Relaxed point defects in Mg2RhSi2 (C2/m)

Each is one defect in a periodic cell, named by the atoms that it adds and removes. Nearby atoms may have rearranged, and its site needn't be the most stable one. Unless it was free, the lattice is the bulk crystal's, which may come from another functional.

One Mg vacancy (Mg19Rh10Si20), relaxed in r2SCAN:
49
Lattice="4.4225 0 -8.4106 14.2316 0 -8.4361 3.9405 -10.1211 -16.8084" pbc="T T T"
Si 19.829 -8.138 -28.444
Si 17.091 -8.094 -25.72
Rh 15.335 -8.126 -24.117
Mg 12.515 -8.107 -23.735
Mg 17.418 -6.073 -23.706
Si 16.6 -8.093 -22.023
Mg 9.614 -8.167 -21.861
Mg 14.552 -6.096 -21.925
Mg 17.364 -6.054 -20.151
Mg 12.519 -8.072 -20.131
Si 15.313 -4.031 -20.055
Si 10.409 -6.09 -20.042
Mg 9.54 -8.127 -18.398
Mg 14.499 -6.078 -18.368
Rh 11.668 -6.083 -17.971
Rh 16.573 -4.038 -17.984
Rh 6.715 -8.042 -17.884
Si 7.779 -6.047 -17.307
Si 12.683 -4.074 -17.32
Si 17.573 -2.027 -17.322
Si 5.01 -8.094 -16.266
Si 9.945 -6.089 -16.326
Si 14.85 -4.032 -16.338
Rh 6.032 -6.062 -15.691
Rh 10.936 -4.059 -15.703
Rh 15.817 -1.995 -15.72
Mg 8.091 -4.048 -15.282
Mg 12.997 -2.014 -15.337
Si 7.25 -6.085 -13.609
Si 12.155 -4.036 -13.622
Mg 5.225 -4.026 -13.502
Mg 10.096 -1.954 -13.463
Mg 15.108 0 -13.539
Mg 8.037 -4.067 -11.727
Mg 13.001 -2.049 -11.733
Si 6.079 -1.983 -11.61
Si 11.034 0 -11.631
Mg 10.022 -1.994 -10
Mg 5.172 -4.043 -9.945
Rh 7.197 -2.079 -9.486
Rh 12.161 0 -9.518
Si 8.175 0 -9.083
Si 10.346 0 -7.973
Si 5.492 -2.027 -7.868
Rh 6.533 0 -7.288
Mg 3.696 0 -6.864
Si 2.85 -2.028 -5.189
Si 7.808 0 -5.213
Mg 0.793 0 -1.505
